Relaxed structures from a DFT study of these cases:
- a Ga vacancy with added H near the interface of amorphous Al2O3 on amorphous InGa3Zn2O8
- a Ga vacancy near the interface of amorphous Al2O3 on amorphous InGa3Zn2O8

They can include metastable forms and reference structures, such as a clean host or a free molecule. Learned potentials proposed many of the starting structures, and made any amorphous part.

A periodic cell (Al52Ga29In10O158Zn20, charge -1), relaxed in HSE06:
269
Lattice="11 0 0 0 11 0 0 0 25.3497" pbc="T T T"
Ga 8.38 3.908 0.207
O 7.857 9.342 0.228
O 0.294 9.881 0.265
In 2.55 3.882 0.397
Zn 7.502 0.296 0.67
Zn 3.612 0.646 0.673
O 5.618 7.172 0.727
Ga 9.586 9.067 0.905
Ga 5.55 5.231 0.989
Ga 3.455 7.32 1.024
O 3.691 5.449 1.134
O 8.936 5.467 1.133
O 5.79 3.179 1.212
In 10.964 6.171 1.207
O 1.515 7.691 1.184
O 9.002 2.826 1.577
Zn 10.949 2.872 1.626
O 0.35 0.981 1.72
O 2.987 2.282 1.67
O 3.301 10.078 1.75
Zn 1.45 9.662 1.878
O 8.98 10.517 2.121
O 6.277 0.348 2.188
O 0.725 4.487 2.327
O 9.86 7.774 2.302
Ga 6.02 2.088 2.636
O 5.961 5.506 2.843
Zn 8.28 6.359 2.761
O 3.929 7.783 2.822
Ga 10.285 0.368 3.103
O 7.246 7.945 3.166
Zn 8.718 3.565 3.289
In 7.286 9.972 3.425
Ga 2.818 2.002 3.457
Ga 5.602 7.27 3.452
Ga 3.849 9.823 3.478
O 0.369 9.82 3.568
O 4.638 2.527 3.893
O 0.943 6.749 3.931
Ga 10.68 8.072 3.938
O 7.252 2.414 3.968
Zn 4.754 4.565 3.976
O 2.875 0.331 4.123
Ga 1.241 4.826 4.062
O 9.934 1.801 4.248
O 8.691 5.164 4.277
Zn 2.788 7.137 4.43
O 5.439 9.695 4.374
O 1.714 2.938 4.539
O 3.062 5.197 4.654
O 8.576 10.634 4.937
O 3.012 8.922 5.101
Zn 1.604 10.306 5.099
Ga 8.232 1.452 5.249
O 5.14 7.179 5.291
Ga 5.446 2.409 5.615
O 9.912 7.976 5.574
O 5.889 4.232 5.687
Zn 10.726 2.81 5.769
O 0.438 4.664 5.776
Ga 4.737 8.881 6.031
O 6.596 1.109 6.192
In 7.823 4.88 6.165
O 8.741 2.799 6.508
In 2.346 3.875 6.542
Zn 10.672 6.312 6.529
Zn 4.781 5.804 6.589
O 0.484 10.343 6.604
In 8.959 9.466 6.653
O 3.994 2.487 6.761
O 6.94 9.056 7.142
O 4.567 10.416 7.074
O 0.935 2.36 7.326
O 1.2 7.165 7.359
O 9.11 5.716 7.454
Ga 6.346 10.786 7.629
Zn 1.604 0.534 7.704
O 3.364 5.205 7.701
Ga 0.762 8.843 7.703
O 6.237 5.903 7.855
O 8.553 0.121 8.074
O 4.225 8.025 8.051
Ga 4.425 2.012 8.475
In 8.042 2.2 8.496
O 10.04 8.937 8.48
Zn 2.674 6.778 8.646
O 2.001 9.659 8.744
O 6.105 1.317 8.762
Ga 3.878 9.8 8.77
O 3.181 0.792 8.934
In 6.226 7.819 8.853
Ga 0.353 2.629 9.098
O 7.288 3.947 9.346
Ga 5.693 4.791 9.272
Zn 8.949 5.064 9.264
O 9.676 3.138 9.481
O 5.658 9.867 9.542
O 0.173 0.781 9.577
O 1.547 3.864 9.642
O 4.471 3.403 9.69
Ga 9.542 10.827 9.709
Ga 9.616 7.871 9.947
O 7.861 7.397 10.029
Zn 1.833 0.032 10.332
O 10.197 6.192 10.3
O 5.289 6.282 10.343
O 1.944 7.087 10.487
O 8.262 0.974 10.555
Zn 6.326 0.385 10.671
Ga 2.941 3.298 10.751
O 9.893 9.45 10.991
In 0.906 5.377 11.206
O 3.044 9.822 11.202
O 2.349 1.683 11.447
In 9.169 2.576 11.651
O 5.821 6.045 11.673
Zn 7.837 6.351 11.75
O 2.817 4.611 11.948
Ga 2.305 8.272 11.854
O 0.043 3.476 11.998
O 5.299 1.219 12.11
O 8.404 4.532 12.141
Zn 3.659 0.245 12.427
Zn 4.133 5.736 12.628
Ga 1.07 1.613 12.827
Ga 9.946 9.111 12.838
O 10.286 1.098 12.886
O 8.46 7.911 12.915
O 3.523 7.562 12.993
O 0.677 8.346 13.043
O 0.5 5.698 13.339
O 1.993 0.097 13.474
Ga 6.099 2.164 13.455
O 7.976 2.208 13.541
Al 0.106 4.056 13.701
O 6.125 4.004 13.77
Al 8.015 4.13 13.804
O 6.659 10.219 13.84
O 1.289 2.842 14.134
Ga 7.207 8.537 14.104
Al 0.671 7.083 14.362
O 9.692 10.025 14.43
Ga 9.476 0.987 14.624
O 9.622 3.926 14.621
O 7.662 5.663 14.739
Al 3.779 7.539 14.749
O 4.167 5.7 14.78
O 5.794 7.544 14.927
Al 5.886 5.37 15.024
O 5.529 1.53 15.131
O 3.366 9.313 15.118
Al 2.031 10.512 15.104
O 2.121 6.829 15.294
Al 6.483 0.018 15.364
O 10.282 7.342 15.451
O 3.239 3.44 15.687
Al 2.644 5.128 15.8
O 8.108 0.467 15.925
Al 1.586 2.555 15.884
Al 8.667 6.563 15.933
O 8.113 8.355 15.887
O 10.574 1.87 15.978
Al 9.979 9.066 15.964
O 0.715 9.709 16.015
O 2.362 0.947 16.058
Al 4.763 2.797 16.203
O 0.875 4.291 16.183
Al 9.944 3.576 16.417
O 5.849 4.211 16.443
O 5.758 9.841 16.445
Al 6.365 8.096 16.738
Al 4.104 9.442 16.708
O 8.15 2.935 16.977
O 9.132 5.171 16.952
O 7.029 6.418 17.14
O 4.322 7.733 17.064
Al 7.384 4.512 17.327
Al 8.088 1.284 17.501
O 2.766 5.382 17.566
O 4.438 1.964 17.688
Al 1.233 9.655 17.736
O 2.984 10.22 17.695
O 1.664 2.522 17.839
Al 2.812 1.051 17.933
O 10.261 9.132 18.032
Al 3.039 7.024 18.116
O 10.418 3.462 18.246
Al 1.313 4.377 18.163
O 1.543 7.99 18.185
O 6.652 0.629 18.311
O 6.907 8.553 18.405
O 9.459 0.839 18.521
Al 0.045 1.814 18.548
O 0.97 0.186 18.611
O 0.261 5.746 18.588
Al 9.598 5.06 18.92
Al 7.406 6.884 18.912
Al 10.902 7.441 18.914
O 7.617 4.816 19.076
O 9.146 6.901 19.053
Al 5.269 1.572 19.219
Al 6.501 10.08 19.337
Al 9.575 10.254 19.327
O 3.537 0.945 19.684
O 4.865 9.382 19.692
O 3.594 6.841 19.766
O 2.007 4.262 20.001
O 6.083 2.946 20.124
O 6.102 6.483 20.071
O 8.074 10.021 20.197
O 0.588 1.883 20.273
Al 1.082 0.142 20.485
Al 6.287 4.738 20.492
O 5.884 0.499 20.623
O 0.314 7.527 20.64
O 2.22 9.749 20.602
O 9.882 4.734 20.661
Al 5.036 7.849 20.653
Al 3.885 10.48 20.679
Al 3.05 5.501 20.756
O 10.538 10.311 20.775
Al 1.431 3.07 21.185
O 4.478 4.625 21.371
Al 6.688 1.871 21.468
Al 0.154 5.848 21.483
Al 1.849 8.147 21.517
O 6.357 8.571 21.672
O 1.911 6.25 21.878
O 3.701 8.201 21.895
Al 7.716 9.567 21.878
O 8.363 2.352 21.981
O 7.296 4.89 22.029
Al 8.992 4.241 22.136
O 2.785 2.458 22.231
O 1.115 0.37 22.288
O 0.522 3.987 22.36
O 4.032 10.949 22.476
Al 4.234 3.403 22.634
Al 10.734 10.153 22.587
O 9.904 6.048 22.741
O 9.202 9.048 22.715
O 5.727 2.471 22.838
O 7.227 0.076 22.868
Al 2.586 0.835 23.028
O 0.921 8.8 23.033
Al 6.664 5.755 23.447
Al 8.537 1.341 23.451
O 5.102 6.395 23.451
Al 9.339 7.466 23.534
Al 4.303 7.91 23.494
Al 5.49 10.8 23.512
O 10.041 0.463 23.87
O 9.35 3.799 23.933
Al 0.119 3.963 24.034
O 7.677 7.091 24.044
O 5.457 9.148 24.167
O 4.116 3.474 24.401
O 2.181 0.553 24.688
O 2.979 8.007 24.658
Al 5.777 2.604 24.759
O 6.695 4.567 24.835
Al 1.15 8.37 24.775
O 5.205 0.86 24.9
O 7.601 1.914 24.853
O 0.583 2.585 25.044
O 0.991 5.137 24.999
O 10.352 7.694 24.978
Al 6.651 8.168 25.053
Al 0.462 0.739 25.2

A periodic cell (Al52Ga29In10O158Zn20, charge -2, net moment 1 μB), relaxed in HSE06:
269
Lattice="11 0 0 0 11 0 0 0 25.3497" pbc="T T T"
Ga 8.362 3.904 0.229
O 7.848 9.319 0.23
O 0.273 9.861 0.28
In 2.524 3.856 0.412
Zn 7.501 0.27 0.692
Zn 3.592 0.63 0.68
O 5.605 7.154 0.739
Ga 9.566 9.044 0.927
Ga 5.53 5.213 0.978
Ga 3.425 7.295 1.022
O 3.671 5.428 1.132
O 5.768 3.152 1.214
O 8.918 5.459 1.162
In 10.949 6.151 1.234
O 1.492 7.673 1.191
O 8.965 2.827 1.611
O 0.314 0.957 1.735
O 2.959 2.257 1.682
Zn 10.911 2.846 1.654
O 3.265 10.08 1.771
Zn 1.42 9.643 1.9
O 8.949 10.498 2.138
O 6.249 0.311 2.19
O 0.713 4.454 2.337
O 9.842 7.755 2.323
Ga 6.002 2.053 2.63
O 5.948 5.482 2.826
Zn 8.264 6.349 2.798
O 3.9 7.771 2.799
Ga 10.254 0.342 3.128
O 7.219 7.942 3.154
Zn 8.661 3.583 3.32
Ga 5.576 7.253 3.409
Ga 2.794 1.973 3.469
Ga 3.811 9.819 3.497
In 7.249 9.96 3.467
O 0.335 9.792 3.587
O 4.62 2.485 3.884
O 0.922 6.71 3.909
O 7.238 2.37 3.958
Zn 4.747 4.531 3.958
Ga 10.661 8.036 3.966
Ga 1.234 4.79 4.075
O 2.817 0.308 4.151
O 9.931 1.783 4.269
O 8.641 5.166 4.328
Zn 2.773 7.101 4.391
O 5.394 9.68 4.398
O 1.707 2.917 4.555
O 3.055 5.168 4.639
O 8.572 10.611 4.952
O 2.947 8.891 5.074
Zn 1.549 10.279 5.135
O 5.086 7.158 5.229
Ga 8.235 1.44 5.253
Ga 5.435 2.385 5.604
O 9.903 7.928 5.602
O 5.875 4.196 5.65
Zn 10.667 2.828 5.815
O 0.448 4.644 5.795
Ga 4.624 8.82 6.046
O 6.591 1.084 6.171
In 7.776 4.924 6.25
O 8.711 2.789 6.515
Zn 4.776 5.779 6.515
In 2.344 3.824 6.556
Zn 10.687 6.278 6.591
O 0.43 10.243 6.647
In 9.007 9.467 6.693
O 3.992 2.439 6.756
O 4.538 10.421 7.032
O 6.995 9.059 7.227
O 0.894 2.334 7.345
O 1.255 7.088 7.393
O 9.16 5.646 7.519
Ga 6.31 10.753 7.543
O 3.438 5.128 7.695
O 6.3 5.919 7.712
Zn 1.488 0.487 7.751
Ga 0.757 8.741 7.777
O 4.19 8.041 7.877
O 8.659 0.147 8.085
Ga 4.412 1.955 8.473
In 8.005 2.178 8.507
O 10.021 8.823 8.506
O 6.09 1.216 8.745
Zn 2.782 6.713 8.682
Ga 3.841 9.802 8.721
O 1.976 9.631 8.768
O 3.144 0.755 8.911
In 6.134 7.752 8.89
Ga 0.315 2.645 9.115
Ga 5.571 4.818 9.145
O 7.187 3.949 9.23
Zn 8.872 5.048 9.337
O 9.626 3.118 9.521
O 0.172 0.789 9.61
O 1.527 3.869 9.627
O 5.545 9.769 9.585
O 4.457 3.338 9.674
Ga 9.532 10.839 9.747
Ga 9.512 7.831 9.993
O 4.984 6.28 10.056
O 7.762 7.3 10.13
Zn 1.844 0.072 10.357
O 10.153 6.175 10.354
O 1.933 7.112 10.479
Zn 6.292 0.296 10.646
O 8.224 0.951 10.579
Ga 2.938 3.325 10.749
O 9.832 9.439 10.996
In 0.902 5.391 11.203
O 2.989 9.846 11.24
O 2.376 1.712 11.469
In 9.193 2.532 11.674
O 2.872 4.713 11.867
Zn 4.233 6.062 11.86
Zn 7.791 6.319 11.906
Ga 2.229 8.31 11.862
O 0.064 3.465 11.997
O 5.319 1.144 12.104
O 8.39 4.467 12.148
Zn 3.665 0.23 12.458
Ga 1.091 1.614 12.841
O 5.981 6.016 12.831
Ga 9.924 9.14 12.85
O 10.319 1.066 12.873
O 3.54 7.577 12.896
O 8.454 7.94 12.95
O 0.649 8.356 13.047
O 0.457 5.706 13.322
O 2.002 0.1 13.498
Ga 6.151 2.042 13.453
O 8.034 2.127 13.591
O 6.18 3.879 13.717
Al 0.122 4.056 13.697
Al 8.041 4.073 13.837
O 6.676 10.267 13.879
O 1.305 2.85 14.14
Ga 7.207 8.578 14.145
Al 0.637 7.077 14.362
O 9.687 10.042 14.444
Ga 9.469 0.993 14.635
O 9.65 3.89 14.622
Al 5.866 5.425 14.724
Al 3.761 7.486 14.652
O 7.7 5.606 14.775
O 4.158 5.743 14.914
O 5.79 7.609 14.944
O 5.532 1.518 15.145
O 3.348 9.267 15.111
Al 2.032 10.5 15.122
O 2.094 6.836 15.261
Al 6.486 0.022 15.427
O 10.266 7.35 15.46
O 3.233 3.444 15.709
Al 2.698 5.155 15.812
Al 1.599 2.566 15.892
O 8.113 8.374 15.907
O 8.118 0.451 15.974
O 10.579 1.858 15.992
Al 8.649 6.568 15.951
Al 9.959 9.072 15.977
O 0.702 9.712 16.029
O 2.366 0.949 16.058
Al 4.791 2.844 16.182
O 0.863 4.281 16.209
O 5.88 4.235 16.329
Al 9.962 3.578 16.428
O 5.738 9.85 16.481
Al 4.088 9.41 16.698
Al 6.325 8.082 16.761
O 8.16 2.947 16.974
O 9.152 5.177 16.964
O 7.063 6.444 17.157
O 4.362 7.75 17.171
Al 7.364 4.542 17.258
Al 8.099 1.305 17.52
O 2.747 5.394 17.589
O 4.461 1.995 17.677
Al 1.23 9.653 17.744
O 2.979 10.222 17.679
Al 2.841 1.062 17.911
O 1.67 2.511 17.853
O 10.251 9.124 18.048
Al 3.049 7.026 18.146
Al 1.3 4.377 18.158
O 1.545 7.991 18.203
O 6.659 0.642 18.328
O 10.424 3.454 18.262
O 6.913 8.563 18.421
O 0.955 0.167 18.63
O 9.456 0.842 18.55
Al 0.053 1.804 18.553
O 0.252 5.743 18.614
Al 9.579 5.053 18.913
Al 7.409 6.89 18.915
Al 10.897 7.44 18.922
O 7.598 4.812 19.047
O 9.144 6.898 19.089
Al 5.277 1.585 19.211
Al 6.498 10.083 19.334
Al 9.565 10.249 19.338
O 3.553 0.948 19.663
O 4.872 9.381 19.727
O 3.582 6.836 19.803
O 1.991 4.254 20.021
O 6.081 2.951 20.135
O 6.102 6.486 20.079
O 8.061 10.02 20.218
O 0.583 1.867 20.285
Al 1.068 0.128 20.495
Al 6.302 4.739 20.474
O 5.874 0.508 20.636
O 0.315 7.532 20.649
O 2.228 9.755 20.622
O 9.865 4.724 20.662
Al 5.029 7.842 20.672
Al 3.892 10.501 20.68
Al 3.036 5.487 20.776
O 10.526 10.294 20.79
Al 1.411 3.061 21.197
O 4.466 4.617 21.388
Al 6.675 1.878 21.476
Al 0.135 5.849 21.47
Al 1.848 8.14 21.529
O 6.346 8.546 21.716
O 1.889 6.232 21.896
O 3.689 8.182 21.919
Al 7.702 9.55 21.891
O 8.351 2.337 22.005
O 7.293 4.879 22.03
Al 8.995 4.235 22.149
O 2.769 2.447 22.243
O 1.096 0.358 22.302
O 0.481 3.953 22.376
O 4.021 10.944 22.486
Al 4.219 3.394 22.644
Al 10.721 10.138 22.598
O 9.892 6.042 22.739
O 9.189 9.033 22.727
O 7.212 0.051 22.891
O 5.716 2.465 22.852
Al 2.568 0.822 23.038
O 0.909 8.788 23.046
Al 6.654 5.736 23.449
Al 8.513 1.312 23.466
O 5.091 6.376 23.481
Al 9.326 7.451 23.545
Al 4.292 7.891 23.512
Al 5.476 10.779 23.524
O 10.023 0.445 23.886
O 9.328 3.808 23.959
Al 0.098 3.946 24.053
O 7.666 7.069 24.056
O 5.436 9.133 24.192
O 4.095 3.457 24.413
O 2.157 0.541 24.698
O 2.959 7.989 24.667
Al 5.76 2.582 24.767
O 6.681 4.55 24.843
Al 1.126 8.352 24.786
O 5.18 0.843 24.905
O 7.586 1.888 24.872
O 0.972 5.121 25.015
O 10.335 7.673 24.991
O 0.552 2.568 25.066
Al 6.638 8.148 25.062
Al 0.438 0.721 25.216

A periodic cell (Al52Ga29In10O158Zn20, charge -2, net moment 1 μB), relaxed in HSE06:
269
Lattice="11 0 0 0 11 0 0 0 25.3497" pbc="T T T"
Ga 8.362 3.912 0.228
O 7.844 9.325 0.237
O 0.274 9.868 0.279
In 2.526 3.868 0.406
Zn 7.489 0.271 0.692
Zn 3.588 0.64 0.681
O 5.604 7.164 0.741
Ga 9.568 9.054 0.925
Ga 5.532 5.222 0.982
Ga 3.436 7.308 1.021
O 3.673 5.437 1.133
O 5.771 3.161 1.214
O 8.921 5.467 1.161
In 10.952 6.161 1.232
O 1.498 7.682 1.191
O 8.969 2.837 1.609
Zn 10.916 2.856 1.648
O 0.317 0.967 1.73
O 2.963 2.271 1.679
O 3.277 10.08 1.763
Zn 1.43 9.656 1.891
O 8.956 10.507 2.14
O 6.257 0.325 2.205
O 0.713 4.464 2.338
O 9.849 7.768 2.323
Ga 6.018 2.072 2.634
O 5.958 5.497 2.828
Zn 8.271 6.364 2.794
O 3.909 7.779 2.807
Ga 10.261 0.356 3.127
O 7.229 7.953 3.161
Zn 8.682 3.604 3.316
Ga 5.586 7.266 3.422
Ga 2.815 1.995 3.467
Ga 3.831 9.822 3.487
In 7.265 9.971 3.475
O 0.353 9.813 3.582
O 4.636 2.512 3.887
O 0.93 6.725 3.913
O 7.254 2.398 3.96
Zn 4.761 4.556 3.97
Ga 10.678 8.059 3.959
O 2.858 0.325 4.137
Ga 1.241 4.801 4.071
O 9.95 1.805 4.268
O 8.66 5.186 4.327
Zn 2.779 7.113 4.402
O 5.409 9.678 4.4
O 1.721 2.925 4.558
O 3.061 5.179 4.639
O 8.596 10.634 4.949
O 2.959 8.906 5.078
Zn 1.579 10.317 5.115
Ga 8.255 1.463 5.247
O 5.098 7.164 5.245
Ga 5.456 2.41 5.604
O 9.933 7.972 5.601
O 5.897 4.221 5.66
Zn 10.694 2.84 5.827
O 0.461 4.662 5.79
Ga 4.631 8.829 6.049
O 6.607 1.097 6.156
In 7.805 4.938 6.249
O 8.731 2.809 6.513
In 2.366 3.854 6.547
Zn 4.802 5.793 6.551
Zn 10.718 6.317 6.562
O 0.49 10.305 6.641
In 9.04 9.505 6.701
O 4.016 2.466 6.761
O 4.548 10.429 7.036
O 7.028 9.101 7.229
O 0.932 2.376 7.365
O 1.289 7.129 7.364
O 9.199 5.676 7.501
Ga 6.316 10.782 7.529
O 3.433 5.163 7.7
O 6.331 5.927 7.738
Ga 0.816 8.792 7.74
Zn 1.546 0.532 7.76
O 4.229 8.049 7.901
O 8.736 0.18 8.088
Ga 4.447 1.994 8.479
In 8.056 2.191 8.51
O 10.094 8.854 8.479
O 6.126 1.243 8.733
Zn 2.775 6.743 8.673
Ga 3.878 9.816 8.739
O 2.019 9.653 8.778
O 3.187 0.788 8.929
In 6.188 7.787 8.889
Ga 0.376 2.675 9.148
O 7.264 3.966 9.247
Ga 5.661 4.838 9.198
Zn 8.953 5.069 9.307
O 9.679 3.145 9.518
O 0.228 0.823 9.632
O 5.576 9.799 9.597
O 4.513 3.375 9.682
O 1.586 3.897 9.673
Ga 9.584 10.883 9.761
Ga 9.612 7.883 9.968
O 5.112 6.302 10.126
O 7.861 7.374 10.05
Zn 1.894 0.091 10.374
O 10.182 6.206 10.405
O 1.983 7.128 10.496
O 8.249 0.982 10.568
Zn 6.309 0.336 10.658
Ga 3.01 3.349 10.788
O 9.906 9.48 10.991
In 0.968 5.404 11.232
O 3.029 9.857 11.265
O 2.402 1.742 11.493
In 9.191 2.566 11.673
Zn 8.047 6.354 11.795
O 2.977 4.752 11.889
Zn 4.294 6.16 11.893
Ga 2.251 8.332 11.898
O 0.067 3.49 12.002
O 5.308 1.207 12.09
O 8.363 4.493 12.127
Zn 3.678 0.251 12.494
O 6.188 6.867 12.522
Ga 1.089 1.625 12.843
O 10.304 1.1 12.871
O 8.568 7.937 12.939
Ga 9.955 9.169 12.861
O 3.502 7.564 12.975
O 0.678 8.37 13.059
O 0.495 5.703 13.322
Ga 6.099 2.149 13.441
O 1.988 0.105 13.503
O 7.984 2.185 13.544
O 6.122 3.975 13.743
Al 0.109 4.066 13.71
Ga 6.91 8.354 13.693
O 6.59 10.122 13.734
Al 7.997 4.115 13.81
O 1.29 2.855 14.147
Al 0.665 7.078 14.36
O 9.723 10.072 14.445
Ga 9.471 0.99 14.626
O 9.614 3.928 14.61
O 7.633 5.642 14.746
Al 3.757 7.463 14.742
O 4.159 5.699 14.934
Al 5.844 5.312 15.003
O 5.775 7.559 14.969
O 5.506 1.462 15.086
O 3.337 9.273 15.112
Al 2.003 10.475 15.128
O 2.093 6.803 15.298
Al 6.475 10.925 15.273
O 10.279 7.316 15.424
O 3.225 3.403 15.718
Al 2.673 5.115 15.825
O 8.06 0.453 15.883
Al 1.573 2.544 15.9
Al 8.653 6.571 15.923
Al 9.924 9.03 15.939
O 10.557 1.865 15.973
O 8.178 8.343 16.003
O 0.68 9.672 16.042
O 2.323 0.923 16.071
Al 4.754 2.733 16.188
O 0.848 4.269 16.205
Al 9.937 3.575 16.421
O 5.861 4.131 16.419
O 5.746 9.832 16.426
Al 6.446 8.122 16.69
Al 4.093 9.396 16.699
O 8.157 2.915 16.972
O 9.118 5.166 16.95
O 6.996 6.394 17.145
O 4.288 7.715 17.101
Al 7.373 4.497 17.31
Al 8.064 1.254 17.47
O 2.732 5.357 17.6
O 4.424 1.911 17.681
O 2.969 10.189 17.688
Al 1.207 9.619 17.758
Al 2.786 1.015 17.934
O 1.643 2.5 17.856
Al 3.025 7.005 18.131
O 10.276 9.103 18.113
Al 1.278 4.362 18.169
O 1.528 7.96 18.222
O 6.646 0.615 18.329
O 10.398 3.446 18.26
O 6.884 8.549 18.409
O 9.439 0.804 18.502
O 0.965 0.169 18.625
Al 0.024 1.793 18.552
O 0.23 5.729 18.623
Al 9.565 5.044 18.931
Al 7.375 6.877 18.894
Al 10.872 7.432 18.936
O 7.595 4.778 19.071
O 9.112 6.876 19.085
Al 5.252 1.549 19.22
Al 6.486 10.064 19.334
Al 9.551 10.233 19.345
O 3.519 0.926 19.694
O 4.857 9.368 19.723
O 3.577 6.822 19.789
O 1.98 4.241 20.023
O 6.052 2.933 20.133
O 6.089 6.466 20.075
O 8.047 10 20.218
O 0.556 1.864 20.286
Al 1.06 0.127 20.495
Al 6.28 4.723 20.482
O 5.865 0.489 20.64
O 2.199 9.734 20.623
O 9.854 4.711 20.677
O 0.285 7.514 20.668
Al 5.016 7.825 20.66
Al 3.865 10.466 20.69
Al 3.027 5.479 20.768
O 10.508 10.312 20.798
Al 1.403 3.049 21.198
O 4.458 4.613 21.389
Al 6.662 1.864 21.472
Al 0.128 5.831 21.484
Al 1.828 8.126 21.528
O 6.333 8.53 21.711
O 1.886 6.227 21.892
O 3.679 8.18 21.91
Al 7.689 9.536 21.892
O 8.337 2.332 22.002
O 7.276 4.871 22.035
O 2.764 2.442 22.245
Al 8.973 4.221 22.152
O 1.094 0.356 22.302
O 0.491 3.957 22.378
O 4.011 10.931 22.492
Al 4.213 3.387 22.642
Al 10.713 10.14 22.599
O 9.181 9.03 22.73
O 9.889 6.03 22.758
O 7.206 0.044 22.891
O 5.707 2.454 22.852
Al 2.565 0.819 23.039
O 0.899 8.787 23.048
Al 6.647 5.743 23.449
Al 8.505 1.309 23.465
O 5.083 6.379 23.485
Al 9.325 7.449 23.547
Al 4.289 7.897 23.502
Al 5.47 10.782 23.524
O 10.018 0.447 23.886
O 9.323 3.796 23.956
Al 0.092 3.954 24.051
O 7.662 7.073 24.057
O 5.436 9.135 24.188
O 4.096 3.459 24.412
O 2.155 0.546 24.7
O 2.96 7.998 24.664
Al 5.759 2.583 24.768
O 6.681 4.558 24.844
Al 1.127 8.358 24.786
O 5.18 0.844 24.911
O 7.581 1.888 24.872
O 0.969 5.127 25.014
O 10.333 7.679 24.995
O 0.553 2.575 25.063
Al 6.636 8.154 25.062
Al 0.435 0.729 25.212
